Relaxed structures from a DFT study of the gas-phase abstraction SiH(CH3)3 + H → SiH(CH2)(CH3)2 + H2

They can include metastable forms and fragments. Learned potentials proposed many of the starting structures.

A free molecule (3 C, 9 H and 1 Si atoms, doublet), relaxed in ωB97X-D3(BJ):
13
pbc="F F F"
C -1.861 -0.325 -0.021
H -2.561 0.277 0.57
H -2.334 -0.939 -0.796
Si -0.045 -0.366 0.32
H 0.242 -1.436 1.326
C 0.51 1.273 1.034
H 0.346 2.09 0.313
H -0.047 1.514 1.953
H 1.582 1.249 1.285
C 0.894 -0.771 -1.249
H 0.738 0.009 -2.011
H 1.975 -0.844 -1.052
H 0.562 -1.732 -1.672
